Relaxed structures: Hf3Zr3CoIn2

In Hf3Zr3CoIn2, a fraction x of the In atoms was replaced by Al. Every composition used one cell of 9 atoms with 2 of these sites, and the atoms and the lattice relaxed.

Hf3Zr3CoIn2 (P-62m), relaxed in mBEEF (VASP):
{"group": "P-62m", "cell": {"a": 8.055, "c": 3.307}, "sites": [["Co", "1a", 0, 0, 0], ["Hf", "3f", 0, 0.384, 0], ["In", "2d", "1/3", "2/3", 0.5], ["Zr", "3g", 0, 0.7573, 0.5]]}

Hf3Zr3CoAlIn (P-6), relaxed in PBEsol (VASP):
{"group": "P-6", "cell": {"a": 7.913, "c": 3.283}, "sites": [["Al", "1d", "1/3", "2/3", 0.5], ["Co", "1a", 0, 0, 0], ["Hf", "3j", 0.0125, 0.3991, 0], ["In", "1f", "2/3", "1/3", 0.5], ["Zr", "3k", 0.0015, 0.7522, 0.5]]}

Hf3Zr3CoAlIn (P-6), relaxed in mBEEF (VASP):
{"group": "P-6", "cell": {"a": 7.953, "c": 3.279}, "sites": [["Al", "1d", "1/3", "2/3", 0.5], ["Co", "1a", 0, 0, 0], ["Hf", "3j", 0.0131, 0.4003, 0], ["In", "1f", "2/3", "1/3", 0.5], ["Zr", "3k", 0.0029, 0.7537, 0.5]]}

Hf3Zr3CoAl2 (P-62m), relaxed in PBEsol (VASP):
{"group": "P-62m", "cell": {"a": 7.819, "c": 3.257}, "sites": [["Al", "2d", "1/3", "2/3", 0.5], ["Co", "1a", 0, 0, 0], ["Hf", "3f", 0, 0.3976, 0], ["Zr", "3g", 0, 0.7474, 0.5]]}

Hf3Zr3CoAl2 (P-62m), relaxed in mBEEF (VASP):
{"group": "P-62m", "cell": {"a": 7.85, "c": 3.252}, "sites": [["Al", "2d", "1/3", "2/3", 0.5], ["Co", "1a", 0, 0, 0], ["Hf", "3f", 0, 0.3982, 0], ["Zr", "3g", 0, 0.7474, 0.5]]}
